Relaxed structures from a DFT study of a regular O atom near the interface of amorphous Al2O3 on bixbyite In2O3(001)

They can include metastable forms and reference structures, such as a clean host or a free molecule. Learned potentials proposed many of the starting structures, and made any amorphous part.

A reaction's end (Al44HIn48O138, charge +1), relaxed in HSE06:
231
Lattice="10.1571 0 0 0 10.1571 0 0 0 26.5713" pbc="T T T"
O 6.448 3.999 0.164
O 1.947 4.494 0.263
O 3.871 9.489 0.356
In 2.679 7.784 0.951
In 7.869 2.692 1.116
In 0.084 4.954 1.084
In 7.611 7.761 1.145
In 0.211 9.843 1.073
In 5.291 0.576 1.244
In 2.71 2.79 1.242
In 5.356 5.437 1.268
O 9.31 1.246 2.1
O 1.194 6.434 2.137
O 6.313 9.098 2.13
O 4.191 4.048 2.239
O 4.006 6.797 2.328
O 1.712 9.173 2.412
O 3.663 1.345 2.55
O 8.738 4.135 2.481
O 6.795 6.349 2.526
O 9.073 8.67 2.472
O 6.496 1.735 2.626
O 1.371 3.634 2.684
In 7.822 0.13 3.32
In 2.65 5.248 3.308
In 0.478 7.763 3.639
In 9.974 2.678 3.678
In 5.518 7.77 3.661
In 4.914 2.685 3.757
In 2.661 0.16 3.985
In 7.79 5.228 4.055
O 1.345 1.703 4.833
O 6.438 3.685 4.83
O 9.105 6.812 4.798
O 4.006 8.735 4.753
O 8.74 1.277 4.867
O 3.656 4.143 4.91
O 1.727 6.362 4.872
O 6.787 9.198 4.852
O 6.318 6.444 5.232
O 1.25 9.114 5.201
O 4.099 1.343 5.277
O 9.199 4.036 5.258
In 0.15 0.499 6.209
In 2.684 2.711 6.214
In 7.771 2.699 6.22
In 5.215 4.905 6.229
In 0.155 5.591 6.204
In 2.669 7.783 6.196
In 7.752 7.786 6.196
In 5.229 9.976 6.195
O 6.335 1.368 7.197
O 1.265 4.057 7.197
O 4.093 6.446 7.186
O 9.177 9.129 7.169
O 8.731 6.368 7.545
O 3.641 9.211 7.534
O 1.711 1.293 7.577
O 9.108 1.731 7.637
O 6.789 4.125 7.562
O 1.335 6.823 7.632
O 6.409 8.764 7.616
O 4.02 3.673 7.676
In 7.748 0.176 8.392
In 2.677 5.254 8.41
In 0.489 2.716 8.735
In 4.857 7.805 8.718
In 9.948 7.792 8.729
In 5.569 2.715 8.77
In 2.68 0.175 9.08
In 7.771 5.245 9.071
O 6.411 6.831 9.809
O 4.02 1.738 9.936
O 9.113 3.668 9.869
O 3.624 6.406 9.942
O 1.325 8.77 9.868
O 8.721 9.221 9.918
O 6.789 1.292 9.966
O 1.698 4.146 9.966
O 1.249 1.375 10.333
O 6.372 4.07 10.319
O 9.187 6.442 10.311
O 4.086 9.163 10.306
In 5.242 5.649 11.228
In 7.729 7.791 11.235
In 5.197 0.526 11.31
In 2.653 2.698 11.297
In 7.785 2.716 11.277
In 0.131 4.895 11.277
In 2.674 7.838 11.273
In 0.125 10.003 11.261
O 4.105 4.09 12.1
O 6.303 9.141 12.217
O 1.215 6.449 12.337
O 9.186 1.376 12.357
O 8.755 4.129 12.64
O 6.788 6.384 12.585
O 9.102 8.767 12.602
O 1.676 9.209 12.637
O 6.435 1.792 12.709
O 1.358 3.667 12.732
O 4.02 6.892 12.662
O 3.635 1.348 12.839
In 7.735 0.093 13.384
In 2.714 5.309 13.359
In 4.918 2.872 13.668
In 0.382 7.76 13.783
In 10.009 2.737 13.887
In 5.526 7.752 13.887
In 7.863 5.327 14.13
In 2.546 0.083 14.245
O 3.803 4.242 14.77
O 8.86 7.027 14.828
O 6.915 9.049 14.909
O 4.157 9.059 14.929
O 6.674 3.577 15.045
O 1.043 1.4 15.068
O 8.647 1.103 15.167
O 6.096 6.149 15.233
O 2.129 6.262 15.236
O 9.264 4.084 15.356
O 1.093 8.902 15.412
O 5.646 1.427 15.517
Al 7.351 2.091 15.795
Al 7.952 8.099 15.942
H 5.103 2.08 16.006
Al 10.144 0.143 16.086
Al 4.692 0.003 16.164
O 3.3 1.091 16.303
Al 6.018 4.751 16.252
Al 3.023 4.889 16.252
O 1.569 3.831 16.372
Al 1.887 2.064 16.737
Al 0.019 4.723 16.715
Al 1.647 7.233 16.678
O 9.123 9.049 16.908
O 4.631 3.986 17.07
O 0.08 6.455 17.154
O 7.442 4.854 17.393
O 7.048 7.587 17.354
O 0.612 1.051 17.527
O 7.325 2.053 17.553
O 2.841 6.061 17.621
O 5.56 9.846 17.612
O 1.448 8.449 18.011
O 9.752 3.916 18.317
O 2.429 2.773 18.447
Al 7.992 3.456 18.44
Al 7.597 6.308 18.395
Al 9.844 8.14 18.361
Al 4.152 3.183 18.571
Al 5.85 8.258 18.613
Al 6.505 0.794 18.731
O 4.123 7.956 18.954
Al 0.75 0.698 19.277
Al 2.587 8.69 19.347
O 4.992 1.784 19.355
Al 1.087 3.582 19.36
Al 3.323 6.185 19.398
O 6.221 6.58 19.402
O 8.905 6.944 19.438
O 4.29 4.556 19.639
O 6.82 9.39 19.605
O 9.732 9.531 19.598
O 2.448 0.245 19.745
O 6.924 3.9 19.728
O 7.702 1.437 20.032
O 0.294 2.186 20.164
O 1.885 4.884 20.224
O 2.101 7.313 20.304
Al 5.946 5.311 20.605
Al 8.238 9.826 20.667
Al 3.93 1.003 20.776
Al 6.496 2.565 20.931
O 4.285 6.252 21.205
Al 8.574 6.777 21.257
Al 3.7 4.237 21.414
O 3.099 2.476 21.49
Al 9.276 2.263 21.579
Al 1.671 6.158 21.65
O 5.533 1.228 21.73
O 7.316 5.67 21.73
O 5.452 3.943 21.786
O 7.905 8.365 21.796
O 3.738 9.495 21.767
O 9.185 0.531 22.011
O 10.06 6.11 21.996
O 7.767 2.942 22.111
Al 3.994 7.712 22.194
O 0.157 3.392 22.494
O 2.494 4.67 22.664
Al 1.834 2.859 22.812
O 1.503 0.976 22.939
O 2.41 7.348 22.865
Al 6.951 4.237 23.096
Al 2.944 10.154 23.205
Al 6.948 8.305 23.342
Al 0.018 0.082 23.407
Al 9.974 4.955 23.404
Al 5.734 1.196 23.48
O 5.232 7.737 23.476
O 0.125 8.579 23.959
O 6.909 10.033 23.975
O 4.114 0.927 24.121
O 6.166 2.739 24.167
O 8.445 4.69 24.166
O 6.138 5.397 24.174
O 7.961 7.404 24.439
Al 1.77 7.707 24.547
O 1.653 3.16 24.589
O 0.878 5.875 24.554
O 2.507 9.357 24.659
O 9.499 1.065 24.777
Al 4.838 6.353 24.899
Al 2.33 4.869 25.162
Al 7.506 5.831 25.248
O 4.11 4.59 25.287
Al 7.934 0.361 25.375
Al 9.462 7.796 25.403
O 3.148 6.817 25.463
Al 0.474 2.265 25.579
Al 5.267 3.275 25.581
Al 3.23 0.483 25.754
O 6.034 6.724 26.293
O 0.891 8.086 26.329
O 8.625 9.165 26.317
O 4.217 2.013 26.434
O 1.592 1.181 26.532
O 6.95 1.171 26.522
O 8.8 6.358 26.541
O 9.585 3.228 26.563
